Relaxed structures from a DFT study of the etch step (*NH)2(*O)SiF + HCl(g) → (*NH)2SiClF + *OH (HCl breaking the Si-O back bond; NH in place of two of the site's O neighbours) on α-cristobalite SiO2(101) with 4.9 single silanols per nm²

They can include metastable forms, forms that only their symmetry keeps from distorting, and reference structures, such as a clean host or a free molecule. Many lattices were held, and may come from another functional. Learned potentials proposed many of the starting structures, and made any amorphous part.

A slab (1 Cl, 1 F, 18 H, 2 N, 61 O and 32 Si atoms), relaxed in r2SCAN+rVV10 with the first 40 atoms held:
115
Lattice="12.8567 0 0 -2.0524 12.6918 0 0 0 22.5" pbc="T T F"
H 7.08 2.814 6
H 3.353 5.987 6
H -0.375 9.16 6
H 8.755 12.333 6
H 1.73 0.184 6.474
H 10.859 3.357 6.474
H 7.132 6.53 6.474
H 3.405 9.703 6.474
O 5.86 1.102 7.332
O 2.133 4.275 7.332
O 11.262 7.448 7.332
O 7.535 10.621 7.332
Si 6.589 2.542 7.355
Si 2.862 5.715 7.355
Si -0.866 8.888 7.355
Si 8.264 12.061 7.355
Si 2.254 0.295 7.843
O 9.267 0.518 7.774
Si 11.383 3.467 7.843
O 5.539 3.691 7.774
Si 7.656 6.64 7.843
O 1.812 6.864 7.774
Si 3.929 9.813 7.843
O 10.941 10.037 7.774
O 0 2.816 7.898
O 9.129 5.989 7.898
O 5.402 9.162 7.898
O 1.675 12.335 7.898
Si 5.232 0.017 8.345
O 2.383 1.84 8.29
Si 1.505 3.19 8.345
O 11.512 5.013 8.29
Si 10.634 6.363 8.345
O 7.785 8.186 8.29
Si 6.907 9.536 8.345
O 4.058 11.358 8.29
O 7.806 2.577 8.414
O 4.078 5.75 8.414
O 0.351 8.923 8.414
O 9.481 12.096 8.414
Si 10.779 11.24 8.845
Si 9.104 1.716 8.857
O 10.408 2.672 8.866
Si 5.376 4.89 8.852
O 6.679 5.846 8.868
Si 1.65 8.066 8.854
O 2.956 9.019 8.868
O -0.771 12.191 8.867
O 5.26 0.647 9.823
O 1.577 3.894 9.794
O 10.654 7.009 9.824
O 6.896 10.157 9.838
O 5.183 4.287 10.341
O 10.558 10.672 10.338
O 8.926 1.125 10.359
O 1.452 7.51 10.36
O 0.304 2.134 11.185
Si 0.964 3.606 11.249
Si 4.654 0.4 11.296
O 9.205 5.379 11.269
Si 10.018 6.778 11.288
O 5.561 8.445 11.323
Si 6.302 9.886 11.314
O 1.888 11.637 11.309
O 3.566 1.571 11.586
O -0.122 4.736 11.62
O 9.035 8.001 11.654
O 5.232 11.049 11.703
Si 9.555 1.361 11.838
Si -1.713 10.853 11.833
Si 5.725 4.447 11.859
Si 1.963 7.653 11.89
O -0.251 10.172 11.929
O 11.058 0.783 11.981
O 7.201 3.812 12.033
O 9.656 2.947 12.145
O 3.437 7.017 12.06
O -1.502 12.408 12.228
Si 12.594 1.109 12.306
Si 8.729 4.257 12.341
O 5.82 6 12.268
O 2.142 3.673 12.36
O 11.209 6.754 12.381
Si 4.978 7.372 12.392
O 2.095 9.201 12.36
O 7.5 9.964 12.393
Si 1.252 10.582 12.358
N 5.881 0.532 12.47
Si 3.382 2.707 12.726
H 6.024 1.478 12.816
O 4.734 3.597 12.832
Si -0.352 5.869 12.76
O 0.935 6.849 12.846
Si 8.837 9.138 12.799
O 10.117 10.129 12.844
Si 5.174 12.249 12.789
N 8.623 0.493 12.972
H 9.154 0.266 13.806
O -0.097 1.798 13.777
O 1.317 11.314 13.814
O 8.816 4.825 13.855
O 5.225 7.937 13.892
H 0.802 1.784 14.14
O 2.983 1.984 14.135
H 9.686 5.054 14.203
O -0.693 5.157 14.181
F 5.005 11.531 14.229
H 3.303 1.08 14.259
H -0.412 4.242 14.297
O 8.69 8.513 14.28
H 4.493 8.269 14.424
H 7.864 8.059 14.481
H 1.48 10.75 14.58
H 3.95 10.503 15.245
Cl 3.217 9.64 15.88

A slab (1 Cl, 1 F, 18 H, 2 N, 61 O and 32 Si atoms), relaxed in r2SCAN+rVV10 with the first 40 atoms held:
115
Lattice="12.8567 0 0 -2.0524 12.6918 0 0 0 22.5" pbc="T T F"
H 7.08 2.814 6
H 3.353 5.987 6
H -0.375 9.16 6
H 8.755 12.333 6
H 1.73 0.184 6.474
H 10.859 3.357 6.474
H 7.132 6.53 6.474
H 3.405 9.703 6.474
O 5.86 1.102 7.332
O 2.133 4.275 7.332
O 11.262 7.448 7.332
O 7.535 10.621 7.332
Si 6.589 2.542 7.355
Si 2.862 5.715 7.355
Si -0.866 8.888 7.355
Si 8.264 12.061 7.355
Si 2.254 0.295 7.843
O 9.267 0.518 7.774
Si 11.383 3.467 7.843
O 5.539 3.691 7.774
Si 7.656 6.64 7.843
O 1.812 6.864 7.774
Si 3.929 9.813 7.843
O 10.941 10.037 7.774
O 0 2.816 7.898
O 9.129 5.989 7.898
O 5.402 9.162 7.898
O 1.675 12.335 7.898
Si 5.232 0.017 8.345
O 2.383 1.84 8.29
Si 1.505 3.19 8.345
O 11.512 5.013 8.29
Si 10.634 6.363 8.345
O 7.785 8.186 8.29
Si 6.907 9.536 8.345
O 4.058 11.358 8.29
O 7.806 2.577 8.414
O 4.078 5.75 8.414
O 0.351 8.923 8.414
O 9.481 12.096 8.414
Si 10.782 11.242 8.844
Si 9.103 1.716 8.858
O 10.408 2.673 8.865
Si 5.377 4.893 8.854
O 6.683 5.843 8.867
Si 1.647 8.064 8.853
O 2.956 9.023 8.879
O -0.768 12.192 8.866
O 5.278 0.611 9.848
O 1.556 3.888 9.795
O 10.619 6.982 9.837
O 6.926 10.144 9.836
O 8.899 1.129 10.347
O 10.595 10.666 10.337
O 5.168 4.322 10.354
O 1.422 7.509 10.353
O 0.208 2.129 11.144
Si 0.895 3.589 11.227
O 5.671 8.265 11.223
Si 4.692 0.416 11.34
O 9.227 5.311 11.324
Si 9.995 6.741 11.308
Si 6.278 9.775 11.267
H 4.183 10.53 11.283
O 2.085 11.581 11.433
O 3.485 1.497 11.555
O -0.174 4.735 11.592
O 5.049 10.783 11.63
O 8.988 7.954 11.671
Si -1.711 10.868 11.844
O 11.003 0.713 11.927
Si 9.488 1.272 11.854
Si 5.673 4.414 11.889
Si 1.961 7.619 11.876
O 3.445 6.998 11.968
O -0.219 10.253 11.978
O 7.152 3.794 12.052
O -1.542 12.426 12.243
Si 12.517 1.106 12.28
O 9.534 2.841 12.252
O 2.066 3.624 12.345
Si 8.683 4.209 12.393
O 5.749 5.925 12.43
O 11.205 6.771 12.383
Si 4.977 7.333 12.364
O 2.109 9.164 12.359
O 7.443 9.95 12.381
Si 1.294 10.563 12.435
N 5.815 0.807 12.565
Si 3.291 2.641 12.697
H 5.704 1.801 12.781
O 4.659 3.517 12.793
Si -0.372 5.857 12.752
O 0.942 6.806 12.829
Si 8.803 9.128 12.784
O 10.088 10.116 12.805
N 8.634 0.275 12.944
H 7.118 12.14 13.191
Si 7.081 0.345 13.589
O -0.201 1.831 13.734
O 5.154 8.016 13.825
O 8.754 4.81 13.892
H 4.895 8.936 13.948
O 1.289 11.195 13.934
H 0.678 1.77 14.139
O 2.878 1.953 14.115
O -0.712 5.134 14.164
H 3.261 1.094 14.327
H -0.453 4.21 14.264
H 9.623 5.004 14.263
O 8.666 8.546 14.282
H 2.131 11.162 14.406
H 7.884 8.026 14.489
F 7.032 1.487 14.699
Cl 4.624 11.323 14.682

A slab (1 Cl, 1 F, 18 H, 2 N, 61 O and 32 Si atoms), relaxed in r2SCAN+rVV10 with the first 40 atoms held:
115
Lattice="12.8567 0 0 -2.0524 12.6918 0 0 0 22.5" pbc="T T F"
H 7.08 2.814 6
H 3.353 5.987 6
H -0.375 9.16 6
H 8.755 12.333 6
H 1.73 0.184 6.474
H 10.859 3.357 6.474
H 7.132 6.53 6.474
H 3.405 9.703 6.474
O 5.86 1.102 7.332
O 2.133 4.275 7.332
O 11.262 7.448 7.332
O 7.535 10.621 7.332
Si 6.589 2.542 7.355
Si 2.862 5.715 7.355
Si -0.866 8.888 7.355
Si 8.264 12.061 7.355
Si 2.254 0.295 7.843
O 9.267 0.518 7.774
Si 11.383 3.467 7.843
O 5.539 3.691 7.774
Si 7.656 6.64 7.843
O 1.812 6.864 7.774
Si 3.929 9.813 7.843
O 10.941 10.037 7.774
O 0 2.816 7.898
O 9.129 5.989 7.898
O 5.402 9.162 7.898
O 1.675 12.335 7.898
Si 5.232 0.017 8.345
O 2.383 1.84 8.29
Si 1.505 3.19 8.345
O 11.512 5.013 8.29
Si 10.634 6.363 8.345
O 7.785 8.186 8.29
Si 6.907 9.536 8.345
O 4.058 11.358 8.29
O 7.806 2.577 8.414
O 4.078 5.75 8.414
O 0.351 8.923 8.414
O 9.481 12.096 8.414
Si 10.779 11.239 8.849
Si 9.103 1.715 8.858
O 10.408 2.671 8.866
Si 5.379 4.892 8.852
O 6.68 5.85 8.866
Si 1.651 8.066 8.854
O 2.956 9.019 8.868
O -0.773 12.191 8.866
O 5.247 0.642 9.826
O 1.567 3.888 9.798
O 10.67 7.018 9.818
O 6.896 10.169 9.831
O 10.555 10.673 10.344
O 8.914 1.137 10.362
O 5.202 4.31 10.354
O 1.456 7.492 10.354
O 0.272 2.143 11.201
Si 0.937 3.614 11.249
O 9.176 5.384 11.215
Si 4.616 0.419 11.295
Si 9.996 6.78 11.257
O 5.519 8.486 11.306
Si 6.259 9.931 11.291
O 1.808 11.677 11.308
O 3.553 1.622 11.562
O -0.147 4.757 11.599
O 9.002 8.002 11.601
O 5.205 11.105 11.65
Si 9.516 1.374 11.852
Si 5.707 4.489 11.883
Si 1.937 7.676 11.891
Si -1.752 10.852 11.857
O 11.019 0.803 12.005
O -0.291 10.187 11.992
O 7.186 3.881 12.115
O 3.41 7.046 12.108
O 9.626 2.964 12.159
Si 12.557 1.121 12.324
Si 8.733 4.295 12.337
O 5.792 6.048 12.292
O 2.072 9.231 12.306
O -1.559 12.409 12.255
O 2.105 3.693 12.37
O 11.156 6.757 12.384
Si 4.949 7.421 12.387
O 7.451 9.987 12.385
Si 1.224 10.607 12.38
N 5.829 0.537 12.484
Si 3.358 2.734 12.722
Si -0.385 5.886 12.741
Si 8.769 9.124 12.749
O 4.699 3.643 12.838
O 0.891 6.875 12.833
O 10.053 10.107 12.842
Si 5.125 12.253 12.801
H 5.962 1.474 12.855
N 8.568 0.519 12.975
H 9.07 0.334 13.838
O -0.119 1.815 13.791
O 8.954 4.94 13.817
O 1.334 11.288 13.85
O 5.086 8.055 13.89
O 2.969 1.999 14.125
H 9.866 4.923 14.144
H 0.78 1.78 14.152
O -0.751 5.159 14.153
H 5.979 8.253 14.208
O 8.406 8.414 14.168
F 4.975 11.486 14.19
H 3.326 1.112 14.27
H -0.371 4.286 14.311
H 8.804 7.557 14.36
H 1.766 10.749 14.534
H 3.796 8.762 14.915
Cl 2.849 9.124 15.745

A slab (1 Cl, 1 F, 18 H, 2 N, 61 O and 32 Si atoms), relaxed in r2SCAN+rVV10 with the first 40 atoms held:
115
Lattice="12.8567 0 0 -2.0524 12.6918 0 0 0 22.5" pbc="T T F"
H 7.08 2.814 6
H 3.353 5.987 6
H -0.375 9.16 6
H 8.755 12.333 6
H 1.73 0.184 6.474
H 10.859 3.357 6.474
H 7.132 6.53 6.474
H 3.405 9.703 6.474
O 5.86 1.102 7.332
O 2.133 4.275 7.332
O 11.262 7.448 7.332
O 7.535 10.621 7.332
Si 6.589 2.542 7.355
Si 2.862 5.715 7.355
Si -0.866 8.888 7.355
Si 8.264 12.061 7.355
Si 2.254 0.295 7.843
O 9.267 0.518 7.774
Si 11.383 3.467 7.843
O 5.539 3.691 7.774
Si 7.656 6.64 7.843
O 1.812 6.864 7.774
Si 3.929 9.813 7.843
O 10.941 10.037 7.774
O 0 2.816 7.898
O 9.129 5.989 7.898
O 5.402 9.162 7.898
O 1.675 12.335 7.898
Si 5.232 0.017 8.345
O 2.383 1.84 8.29
Si 1.505 3.19 8.345
O 11.512 5.013 8.29
Si 10.634 6.363 8.345
O 7.785 8.186 8.29
Si 6.907 9.536 8.345
O 4.058 11.358 8.29
O 7.806 2.577 8.414
O 4.078 5.75 8.414
O 0.351 8.923 8.414
O 9.481 12.096 8.414
Si 10.779 11.24 8.845
Si 9.103 1.714 8.86
O 10.408 2.67 8.865
Si 5.377 4.892 8.854
O 6.681 5.847 8.867
Si 1.649 8.067 8.85
O 2.956 9.017 8.87
O -0.771 12.191 8.866
O 5.259 0.642 9.826
O 1.588 3.89 9.795
O 10.654 7.007 9.825
O 6.916 10.161 9.833
O 10.562 10.669 10.336
O 8.922 1.128 10.362
O 5.183 4.318 10.356
O 1.432 7.505 10.355
O 0.283 2.149 11.186
Si 0.968 3.609 11.246
Si 4.659 0.409 11.304
O 9.212 5.379 11.282
Si 10.015 6.783 11.289
O 5.534 8.463 11.294
Si 6.293 9.898 11.295
O 1.88 11.652 11.33
O 3.576 1.589 11.582
O -0.1 4.767 11.599
O 9.032 8.006 11.652
O 5.226 11.066 11.653
Si -1.721 10.857 11.835
Si 9.537 1.354 11.85
Si 5.712 4.474 11.881
Si 1.967 7.671 11.87
O -0.261 10.17 11.946
O 11.046 0.789 11.988
O 3.432 7.023 12.027
O 7.188 3.844 12.053
O 9.63 2.941 12.165
O -1.51 12.416 12.218
Si 12.583 1.115 12.306
O 5.796 6.022 12.324
O 2.091 9.213 12.344
O 2.133 3.671 12.369
Si 8.722 4.264 12.357
O 11.212 6.764 12.38
Si 4.966 7.404 12.385
O 7.474 9.951 12.398
Si 1.241 10.595 12.372
N 5.882 0.528 12.482
Si 3.381 2.71 12.733
Si -0.351 5.878 12.747
H 6.038 1.47 12.832
O 4.721 3.615 12.844
Si 8.824 9.141 12.799
O 10.095 10.144 12.84
Si 5.161 12.22 12.796
O 0.931 6.887 12.861
N 8.613 0.469 12.976
H 9.153 0.231 13.802
O -0.096 1.803 13.775
O 1.314 11.309 13.833
O 8.818 4.838 13.867
O 5.176 7.984 13.888
H 0.804 1.774 14.137
O 2.982 1.981 14.137
H 4.862 8.869 14.102
H 9.689 5.054 14.221
O -0.662 5.167 14.172
F 4.993 11.421 14.173
H 3.328 1.089 14.274
H -0.376 4.253 14.287
O 8.691 8.515 14.28
H 7.885 8.029 14.484
H 0.891 7.845 14.565
H 1.163 10.716 14.584
Cl 0.844 8.576 15.635

A slab (1 Cl, 1 F, 18 H, 2 N, 61 O and 32 Si atoms), relaxed in r2SCAN+rVV10 with the first 40 atoms held:
115
Lattice="12.8567 0 0 -2.0524 12.6918 0 0 0 22.5" pbc="T T F"
H 7.08 2.814 6
H 3.353 5.987 6
H -0.375 9.16 6
H 8.755 12.333 6
H 1.73 0.184 6.474
H 10.859 3.357 6.474
H 7.132 6.53 6.474
H 3.405 9.703 6.474
O 5.86 1.102 7.332
O 2.133 4.275 7.332
O 11.262 7.448 7.332
O 7.535 10.621 7.332
Si 6.589 2.542 7.355
Si 2.862 5.715 7.355
Si -0.866 8.888 7.355
Si 8.264 12.061 7.355
Si 2.254 0.295 7.843
O 9.267 0.518 7.774
Si 11.383 3.467 7.843
O 5.539 3.691 7.774
Si 7.656 6.64 7.843
O 1.812 6.864 7.774
Si 3.929 9.813 7.843
O 10.941 10.037 7.774
O 0 2.816 7.898
O 9.129 5.989 7.898
O 5.402 9.162 7.898
O 1.675 12.335 7.898
Si 5.232 0.017 8.345
O 2.383 1.84 8.29
Si 1.505 3.19 8.345
O 11.512 5.013 8.29
Si 10.634 6.363 8.345
O 7.785 8.186 8.29
Si 6.907 9.536 8.345
O 4.058 11.358 8.29
O 7.806 2.577 8.414
O 4.078 5.75 8.414
O 0.351 8.923 8.414
O 9.481 12.096 8.414
Si 10.779 11.24 8.849
Si 9.103 1.716 8.857
O 10.408 2.671 8.866
Si 5.378 4.892 8.853
O 6.68 5.849 8.867
Si 1.65 8.065 8.855
O 2.956 9.018 8.869
O -0.772 12.191 8.867
O 5.25 0.643 9.825
O 1.568 3.886 9.798
O 10.673 7.016 9.818
O 6.895 10.164 9.834
O 10.554 10.676 10.345
O 8.914 1.136 10.361
O 5.202 4.311 10.355
O 1.451 7.493 10.354
O 0.284 2.126 11.194
Si 0.943 3.601 11.249
O 9.185 5.372 11.209
Si 4.626 0.407 11.295
Si 10.002 6.77 11.258
O 5.536 8.472 11.319
Si 6.268 9.921 11.298
O 1.834 11.656 11.303
O 3.551 1.597 11.568
O -0.148 4.734 11.607
O 9.006 7.988 11.607
O 5.21 11.089 11.663
Si 9.521 1.366 11.85
Si 5.708 4.479 11.884
Si 1.939 7.662 11.89
Si -1.744 10.846 11.854
O 11.026 0.797 11.995
O -0.28 10.184 11.972
O 7.19 3.872 12.107
O 3.414 7.032 12.091
O 9.63 2.956 12.161
Si 12.563 1.114 12.321
Si 8.737 4.287 12.332
O 5.791 6.035 12.307
O 2.074 9.214 12.318
O -1.556 12.4 12.265
O 2.112 3.678 12.369
O 11.164 6.744 12.384
Si 4.948 7.409 12.392
O 7.466 9.983 12.386
Si 1.234 10.595 12.375
N 5.842 0.533 12.48
Si 3.362 2.716 12.723
Si -0.381 5.869 12.744
H 5.976 1.472 12.845
O 4.706 3.62 12.833
O 0.898 6.853 12.831
Si 8.781 9.114 12.752
O 10.07 10.09 12.839
Si 5.133 12.244 12.807
N 8.58 0.506 12.975
H 9.093 0.304 13.827
O -0.119 1.818 13.784
O 8.953 4.935 13.811
O 1.332 11.287 13.841
O 5.057 8.042 13.898
H 0.779 1.779 14.149
O 2.974 1.987 14.13
H 9.865 4.919 14.139
O -0.745 5.146 14.159
H 5.942 8.237 14.236
O 8.421 8.411 14.174
F 4.979 11.49 14.202
H 3.321 1.096 14.27
H -0.39 4.259 14.297
H 8.803 7.546 14.36
H 1.748 10.745 14.533
H 3.751 8.734 14.918
Cl 2.803 9.101 15.744

A slab (1 Cl, 1 F, 18 H, 2 N, 61 O and 32 Si atoms), relaxed in r2SCAN+rVV10 with the first 40 atoms held:
115
Lattice="12.8567 0 0 -2.0524 12.6918 0 0 0 22.5" pbc="T T F"
H 7.08 2.814 6
H 3.353 5.987 6
H -0.375 9.16 6
H 8.755 12.333 6
H 1.73 0.184 6.474
H 10.859 3.357 6.474
H 7.132 6.53 6.474
H 3.405 9.703 6.474
O 5.86 1.102 7.332
O 2.133 4.275 7.332
O 11.262 7.448 7.332
O 7.535 10.621 7.332
Si 6.589 2.542 7.355
Si 2.862 5.715 7.355
Si -0.866 8.888 7.355
Si 8.264 12.061 7.355
Si 2.254 0.295 7.843
O 9.267 0.518 7.774
Si 11.383 3.467 7.843
O 5.539 3.691 7.774
Si 7.656 6.64 7.843
O 1.812 6.864 7.774
Si 3.929 9.813 7.843
O 10.941 10.037 7.774
O 0 2.816 7.898
O 9.129 5.989 7.898
O 5.402 9.162 7.898
O 1.675 12.335 7.898
Si 5.232 0.017 8.345
O 2.383 1.84 8.29
Si 1.505 3.19 8.345
O 11.512 5.013 8.29
Si 10.634 6.363 8.345
O 7.785 8.186 8.29
Si 6.907 9.536 8.345
O 4.058 11.358 8.29
O 7.806 2.577 8.414
O 4.078 5.75 8.414
O 0.351 8.923 8.414
O 9.481 12.096 8.414
Si 10.779 11.24 8.845
Si 9.103 1.716 8.856
O 10.409 2.671 8.866
Si 5.377 4.89 8.851
O 6.679 5.847 8.867
Si 1.65 8.066 8.854
O 2.955 9.019 8.868
O -0.771 12.191 8.866
O 5.26 0.644 9.825
O 1.584 3.895 9.792
O 10.657 7.008 9.824
O 6.895 10.153 9.841
O 5.188 4.286 10.341
O 10.56 10.673 10.338
O 8.923 1.126 10.357
O 1.448 7.511 10.36
O 0.308 2.13 11.175
Si 0.966 3.604 11.243
Si 4.656 0.396 11.298
O 9.2 5.38 11.264
Si 10.018 6.776 11.287
O 5.555 8.448 11.331
Si 6.303 9.885 11.318
O 1.895 11.631 11.313
O 3.566 1.565 11.589
O -0.123 4.732 11.608
O 9.039 8.002 11.653
O 5.236 11.05 11.706
Si 9.558 1.363 11.835
Si -1.711 10.853 11.834
Si 5.726 4.446 11.86
Si 1.961 7.648 11.89
O -0.249 10.172 11.929
O 11.06 0.783 11.969
O 7.202 3.812 12.04
O 9.66 2.949 12.142
O 3.436 7.012 12.052
O -1.5 12.409 12.229
Si 12.596 1.109 12.297
Si 8.731 4.258 12.339
O 5.82 5.999 12.271
O 2.14 3.67 12.359
O 11.207 6.743 12.383
Si 4.975 7.368 12.396
O 2.093 9.194 12.368
O 7.501 9.959 12.398
Si 1.254 10.578 12.362
N 5.884 0.532 12.473
Si 3.382 2.704 12.726
H 6.024 1.478 12.819
O 4.733 3.594 12.83
Si -0.352 5.859 12.755
O 0.933 6.841 12.844
Si 8.842 9.136 12.8
O 10.118 10.131 12.845
Si 5.179 12.252 12.79
N 8.627 0.496 12.97
H 9.156 0.278 13.808
O -0.099 1.806 13.766
O 1.315 11.314 13.816
O 8.831 4.827 13.852
O 5.214 7.913 13.904
H 0.799 1.788 14.131
O 2.983 1.986 14.137
H 9.707 5.044 14.194
O -0.686 5.133 14.17
F 5.014 11.536 14.231
H 3.306 1.083 14.262
H -0.417 4.21 14.262
O 8.706 8.508 14.281
H 4.499 8.323 14.405
H 7.904 8.014 14.477
H 1.479 10.757 14.587
H 3.942 10.547 15.269
Cl 3.218 9.668 15.892

A slab (1 Cl, 1 F, 18 H, 2 N, 61 O and 32 Si atoms), relaxed in r2SCAN+rVV10 with the first 40 atoms held:
115
Lattice="12.8567 0 0 -2.0524 12.6918 0 0 0 22.5" pbc="T T F"
H 7.08 2.814 6
H 3.353 5.987 6
H -0.375 9.16 6
H 8.755 12.333 6
H 1.73 0.184 6.474
H 10.859 3.357 6.474
H 7.132 6.53 6.474
H 3.405 9.703 6.474
O 5.86 1.102 7.332
O 2.133 4.275 7.332
O 11.262 7.448 7.332
O 7.535 10.621 7.332
Si 6.589 2.542 7.355
Si 2.862 5.715 7.355
Si -0.866 8.888 7.355
Si 8.264 12.061 7.355
Si 2.254 0.295 7.843
O 9.267 0.518 7.774
Si 11.383 3.467 7.843
O 5.539 3.691 7.774
Si 7.656 6.64 7.843
O 1.812 6.864 7.774
Si 3.929 9.813 7.843
O 10.941 10.037 7.774
O 0 2.816 7.898
O 9.129 5.989 7.898
O 5.402 9.162 7.898
O 1.675 12.335 7.898
Si 5.232 0.017 8.345
O 2.383 1.84 8.29
Si 1.505 3.19 8.345
O 11.512 5.013 8.29
Si 10.634 6.363 8.345
O 7.785 8.186 8.29
Si 6.907 9.536 8.345
O 4.058 11.358 8.29
O 7.806 2.577 8.414
O 4.078 5.75 8.414
O 0.351 8.923 8.414
O 9.481 12.096 8.414
Si 5.379 4.894 8.849
Si 10.78 11.24 8.848
Si 9.101 1.715 8.857
O 10.407 2.668 8.87
O 6.68 5.849 8.865
Si 1.651 8.065 8.856
O 2.955 9.02 8.864
O -0.771 12.192 8.865
O 5.276 0.617 9.848
O 1.542 3.905 9.788
O 10.631 7.017 9.822
O 6.971 10.138 9.83
O 5.196 4.302 10.342
O 10.578 10.68 10.347
O 8.875 1.113 10.353
O 1.453 7.505 10.359
H 5.383 11.974 10.855
O 0.147 2.217 11.169
Si 0.854 3.67 11.219
Si 4.633 0.515 11.333
O 9.1 5.447 11.262
Si 9.937 6.835 11.265
Si 6.224 9.987 11.255
O 5.125 11.179 11.342
O 5.457 8.573 11.382
O 3.51 1.697 11.491
O -0.207 4.841 11.542
O 1.891 11.754 11.472
O 8.966 8.087 11.588
Si 9.45 1.38 11.862
Si 5.657 4.547 11.875
Si 1.92 7.703 11.902
Si -1.763 10.921 11.863
O 10.952 0.807 11.997
O 9.519 2.976 12.112
O 3.384 7.071 12.135
O -0.291 10.297 12.053
O 7.117 3.914 12.165
O 5.771 6.107 12.225
O -1.599 12.49 12.217
Si 12.483 1.18 12.303
O 2.048 9.261 12.306
O 2.008 3.73 12.353
Si 8.67 4.328 12.361
O 11.103 6.82 12.391
Si 4.918 7.467 12.442
O 7.398 10.099 12.377
N 5.78 0.914 12.54
Si 1.234 10.646 12.46
H 5.729 1.923 12.698
Si 3.281 2.792 12.673
Si -0.436 5.94 12.719
Si 8.719 9.22 12.727
O 4.607 3.726 12.81
O 0.845 6.919 12.83
O 10.015 10.193 12.831
N 8.575 0.48 13.014
H 7.125 12.454 13.408
Si 6.992 0.41 13.612
O -0.188 1.878 13.764
O 8.931 4.916 13.851
O 5.066 7.997 13.961
O 1.266 11.211 13.986
H 0.711 1.829 14.127
O 2.882 2.056 14.072
O -0.796 5.174 14.112
H 9.85 4.911 14.156
O 8.353 8.524 14.151
H 3.345 1.245 14.31
H -0.412 4.3 14.255
H 5.955 8.206 14.274
H 8.843 7.74 14.419
H 2.099 11.09 14.458
Cl 4.609 11.27 14.46
F 6.854 1.446 14.816

A slab (1 Cl, 1 F, 18 H, 2 N, 61 O and 32 Si atoms), relaxed in r2SCAN+rVV10 with the first 40 atoms held:
115
Lattice="12.8567 0 0 -2.0524 12.6918 0 0 0 22.5" pbc="T T F"
H 7.08 2.814 6
H 3.353 5.987 6
H -0.375 9.16 6
H 8.755 12.333 6
H 1.73 0.184 6.474
H 10.859 3.357 6.474
H 7.132 6.53 6.474
H 3.405 9.703 6.474
O 5.86 1.102 7.332
O 2.133 4.275 7.332
O 11.262 7.448 7.332
O 7.535 10.621 7.332
Si 6.589 2.542 7.355
Si 2.862 5.715 7.355
Si -0.866 8.888 7.355
Si 8.264 12.061 7.355
Si 2.254 0.295 7.843
O 9.267 0.518 7.774
Si 11.383 3.467 7.843
O 5.539 3.691 7.774
Si 7.656 6.64 7.843
O 1.812 6.864 7.774
Si 3.929 9.813 7.843
O 10.941 10.037 7.774
O 0 2.816 7.898
O 9.129 5.989 7.898
O 5.402 9.162 7.898
O 1.675 12.335 7.898
Si 5.232 0.017 8.345
O 2.383 1.84 8.29
Si 1.505 3.19 8.345
O 11.512 5.013 8.29
Si 10.634 6.363 8.345
O 7.785 8.186 8.29
Si 6.907 9.536 8.345
O 4.058 11.358 8.29
O 7.806 2.577 8.414
O 4.078 5.75 8.414
O 0.351 8.923 8.414
O 9.481 12.096 8.414
Si 10.781 11.241 8.846
Si 9.103 1.717 8.857
O 10.408 2.673 8.864
Si 5.378 4.892 8.852
O 6.681 5.846 8.866
Si 1.649 8.064 8.854
O 2.956 9.022 8.876
O -0.769 12.191 8.867
O 5.264 0.618 9.845
O 1.55 3.889 9.795
O 10.636 6.992 9.833
O 6.923 10.142 9.836
O 8.899 1.14 10.35
O 5.179 4.309 10.349
O 10.585 10.667 10.341
O 1.442 7.498 10.353
O 0.194 2.147 11.161
Si 0.881 3.608 11.227
Si 4.669 0.449 11.337
O 9.178 5.336 11.268
Si 9.97 6.753 11.281
O 5.626 8.319 11.272
Si 6.229 9.827 11.258
O 2.015 11.634 11.45
O 3.477 1.555 11.53
H 4.128 10.481 11.486
O 5.011 10.87 11.528
O -0.188 4.764 11.574
O 8.971 7.978 11.624
O 10.986 0.736 11.949
Si 9.474 1.298 11.86
Si 5.668 4.44 11.886
Si 1.946 7.646 11.887
Si -1.743 10.87 11.857
O -0.257 10.253 12.015
O 7.145 3.822 12.095
O 3.421 7.017 12.052
O 9.534 2.875 12.24
Si 12.503 1.12 12.294
O 2.091 9.202 12.319
O -1.572 12.429 12.252
O 2.043 3.659 12.354
Si 8.685 4.242 12.371
O 5.761 5.962 12.38
O 11.146 6.764 12.397
Si 4.96 7.359 12.407
O 7.412 10.012 12.362
Si 1.261 10.588 12.446
N 5.785 0.848 12.564
Si 3.279 2.68 12.689
Si -0.399 5.878 12.739
Si 8.74 9.142 12.733
H 5.68 1.843 12.77
O 4.638 3.569 12.798
O 0.891 6.855 12.825
O 10.04 10.113 12.81
N 8.608 0.325 12.955
H 7.074 12.174 13.186
Si 7.048 0.383 13.596
O -0.197 1.839 13.75
O 8.865 4.895 13.849
O 5.037 8.056 13.863
O 1.274 11.187 13.957
H 0.692 1.782 14.135
O 2.87 1.972 14.099
O -0.735 5.134 14.146
H 9.752 4.836 14.229
H 5.91 8.255 14.223
O 8.381 8.482 14.174
H 3.267 1.117 14.302
H -0.404 4.234 14.258
H 8.803 7.65 14.411
H 2.123 11.135 14.418
Cl 4.604 11.344 14.625
F 7.002 1.539 14.695
